Relaxed crystal structures

CuAs2O6 (C2/m), relaxed in HSE06:
{"group": "C2/m", "cell": {"a": 4.869, "b": 8.103, "c": 4.563, "beta": 96.28}, "sites": [["Cu", "2a", 0, 0, 0], ["As", "4h", 0, 0.3338, 0.5], ["O", "4i", 0.3903, 0, 0.7203], ["O", "8j", 0.1618, 0.1809, 0.2786]]}

SrCu3Sn4O12 (Im-3), relaxed in HSE06:
{"group": "Im-3", "cell": {"a": 7.685}, "sites": [["Sr", "2a", 0, 0, 0], ["Cu", "6b", 0, 0.5, 0.5], ["Sn", "8c", 0.25, 0.25, 0.25], ["O", "24g", 0, 0.1734, 0.3095]]}
